Relaxed structures: Cmc21 Rb2S3(010) on P63mc GaN(11-20)

1 cell of Rb2S3(010) on 2 of GaN(11-20), with [001] along [1-101]; the film is strained by +3.5% and −3.1% in the plane and −0.1% along its normal. The learned potential PET-MAD placed the film on the substrate, for up to three pairs of terminations. DFT then relaxed up to 6 Å on each side of the interface, with the rest of the substrate held and the rest of the film rigid, and the same atoms of each slab alone.

The strained slab of Cmc21 Rb2S3(010) alone (16 Rb and 24 S atoms), relaxed in r2SCAN+rVV10:
40
Lattice="5.1828 5.512 0 -5.1828 5.512 0 0 0 32" pbc="T T F"
Rb -1.923 4.892 6.58
Rb 2.247 3.897 6.759
S 2.951 7.16 7.276
S 0.128 10.303 7.287
S -0.214 1.304 7.698
S -0.175 6.74 8.688
S -2.191 7.15 9.093
S 0.14 4.715 9.161
Rb -3.084 3.746 9.74
Rb 3.373 5.127 10.06
Rb 0.732 2.292 11.552
Rb -0.456 6.561 11.911
S 2.695 7.478 12.491
S 0.414 9.928 12.51
S -2.779 3.987 12.945
S 2.401 3.989 13.875
S 0.41 4.418 14.308
S -2.488 7.481 14.33
Rb -0.456 1.048 14.909
Rb 0.733 7.805 15.266
Rb -1.859 5.048 16.734
Rb 2.135 3.805 17.092
S 3.005 7.172 17.692
S 0.104 10.234 17.673
S -0.187 1.231 18.127
S -0.191 6.745 19.057
S 0.103 4.724 19.512
S -2.182 7.174 19.49
Rb -3.047 3.804 20.091
Rb 3.325 5.049 20.448
Rb 0.774 2.354 21.913
Rb -0.491 6.5 22.253
S 2.732 7.479 22.855
S 0.392 9.91 22.912
S -2.788 3.983 23.336
S 2.364 4.059 24.288
S 0.361 4.418 24.734
S -2.456 7.559 24.709
Rb -0.336 1.138 25.238
Rb 0.665 7.647 25.444

The interface (48 Ga, 48 N, 16 Rb and 24 S atoms), relaxed in r2SCAN+rVV10:
136
Lattice="5.1828 5.512 0 -5.1828 5.512 0 0 0 53.76" pbc="T T F"
N 0.658 4.575 7.339
N -1.933 6.446 7.339
N 3.25 6.446 7.339
N 0.658 10.087 7.339
Ga -0.126 0.725 7.567
Ga -2.718 4.783 7.565
Ga 2.465 4.783 7.565
Ga -0.126 6.237 7.567
N 0.642 1.835 8.926
N -1.95 3.675 8.926
Ga -0.001 3.653 8.887
N 3.233 3.675 8.926
N 0.642 7.347 8.926
Ga -2.591 7.369 8.887
Ga 2.592 7.369 8.887
Ga -0.002 9.165 8.887
Ga -0.005 0.911 10.543
Ga -2.597 4.6 10.543
N 0.632 4.583 10.515
Ga 2.586 4.6 10.543
N -1.96 6.439 10.515
Ga -0.005 6.424 10.543
N 3.223 6.439 10.515
N 0.632 10.095 10.515
N 0.639 1.837 12.11
N -1.953 3.675 12.11
Ga 0 3.675 12.11
N 3.23 3.675 12.11
Ga -2.592 7.349 12.11
N 0.639 7.349 12.11
Ga 2.591 7.349 12.11
Ga 0 9.187 12.11
Ga 0 0.919 13.701
Ga -2.592 4.593 13.701
N 0.639 4.593 13.701
Ga 2.591 4.593 13.701
N -1.953 6.431 13.701
Ga 0 6.431 13.701
N 3.23 6.431 13.701
N 0.639 10.105 13.701
N 0.639 1.837 15.292
N -1.953 3.675 15.292
Ga 0 3.675 15.292
N 3.23 3.675 15.292
Ga -2.592 7.349 15.292
N 0.639 7.349 15.292
Ga 2.591 7.349 15.292
Ga 0 9.187 15.292
Ga 0 0.919 16.883
Ga -2.592 4.593 16.883
N 0.639 4.593 16.883
Ga 2.591 4.593 16.883
N -1.953 6.431 16.883
Ga 0 6.431 16.883
N 3.23 6.431 16.883
N 0.639 10.105 16.883
N 0.639 1.837 18.475
N -1.953 3.675 18.475
Ga 0 3.675 18.475
N 3.23 3.675 18.475
Ga -2.592 7.349 18.475
N 0.639 7.349 18.475
Ga 2.591 7.349 18.475
Ga 0 9.187 18.475
N -1.946 6.418 20.044
Ga -0.005 0.917 20.063
Ga -2.595 4.584 20.069
N 0.644 4.599 20.052
Ga 2.597 4.597 20.064
Ga 0.007 6.434 20.066
N 3.228 6.433 20.07
N 0.638 10.106 20.066
Ga -0.004 3.675 21.613
N 3.226 3.677 21.649
Ga -2.591 7.347 21.597
N 0.639 7.348 21.649
N 0.637 1.832 21.652
N -1.955 3.671 21.66
Ga 2.588 7.348 21.667
Ga -0.002 9.181 21.651
N 0.648 4.62 23.214
N -1.928 6.382 23.187
Ga -0.014 0.888 23.267
Ga -2.608 4.569 23.292
Ga 2.599 4.613 23.278
N 3.23 6.436 23.279
Ga 0.028 6.456 23.294
N 0.634 10.1 23.261
Ga -0.146 3.513 24.529
Ga -2.699 7.515 24.46
N 0.676 1.866 24.799
N 3.208 3.646 24.815
N 0.654 7.364 24.846
Ga 2.527 7.404 24.84
Ga -0.109 9.073 24.751
N -1.945 3.686 24.873
S 0.048 10.909 26.657
S 3.342 6.366 26.915
Rb 2.003 3.173 27.532
Rb -2 4.277 27.791
S -0.016 9.175 27.804
Rb 0.855 6.876 29.614
Rb 4.75 5.896 29.953
S -2.455 6.793 30.347
S 0.307 3.641 30.427
S 2.334 3.278 30.832
S -2.8 3.259 31.852
S 2.674 6.747 32.318
S 0.39 9.196 32.296
Rb -0.476 5.826 32.897
Rb 0.713 1.559 33.254
Rb 3.303 4.314 34.722
Rb 2.115 8.583 35.08
S 0.084 3.988 35.66
S -2.198 6.438 35.68
S -0.208 6.009 36.115
S -0.211 0.499 37.044
S 2.981 6.44 37.478
S 0.083 9.503 37.499
Rb 2.115 3.071 38.079
Rb -1.878 4.315 38.435
Rb 0.712 7.07 39.904
Rb 4.706 5.827 40.262
S -2.507 6.744 40.842
S 0.393 3.682 40.861
S 2.384 3.253 41.297
S -2.828 3.23 42.319
S 0.36 9.172 42.744
S 2.676 6.728 42.792
Rb -0.501 5.784 43.235
Rb 0.691 1.548 43.516
Rb 3.106 4.081 44.908
Rb 2.087 8.632 45.613
S 0.043 3.917 45.897
S -2.308 6.397 45.899
S -0.37 5.879 46.441

The strained slab of Cmc21 Rb2S3(010) alone (16 Rb and 24 S atoms), relaxed in r2SCAN+rVV10:
40
Lattice="5.1828 5.512 0 -5.1828 5.512 0 0 0 33.6" pbc="T T F"
S 4.784 5.822 6.93
S 2.866 6.385 7.537
S 0.044 9.389 7.559
Rb 2.097 3.125 7.731
Rb -2.041 4.103 8.388
Rb 0.691 7.072 9.847
Rb 4.701 5.803 10.136
S 0.362 3.65 10.646
S -2.502 6.722 10.606
S 2.364 3.228 11.066
S -2.792 3.25 12.089
S 2.677 6.736 12.54
S 0.392 9.186 12.518
Rb -0.473 5.816 13.12
Rb 0.716 1.549 13.476
Rb 3.306 4.304 14.944
Rb 2.117 8.573 15.303
S 0.087 3.978 15.883
S -2.195 6.428 15.902
S -0.205 5.999 16.337
S -0.208 0.489 17.267
S 2.983 6.43 17.7
S 0.086 9.492 17.722
Rb 2.118 3.06 18.301
Rb -1.876 4.305 18.658
Rb 0.715 7.06 20.126
Rb 4.709 5.817 20.485
S 0.396 3.672 21.084
S -2.505 6.734 21.065
S 2.386 3.243 21.519
S -2.825 3.22 22.542
S 2.678 6.717 23.015
S 0.362 9.162 22.967
Rb -0.498 5.774 23.457
Rb 0.693 1.538 23.739
Rb 3.109 4.071 25.13
Rb 2.09 8.622 25.836
S 0.046 3.907 26.12
S -2.306 6.387 26.122
S -0.367 5.869 26.663
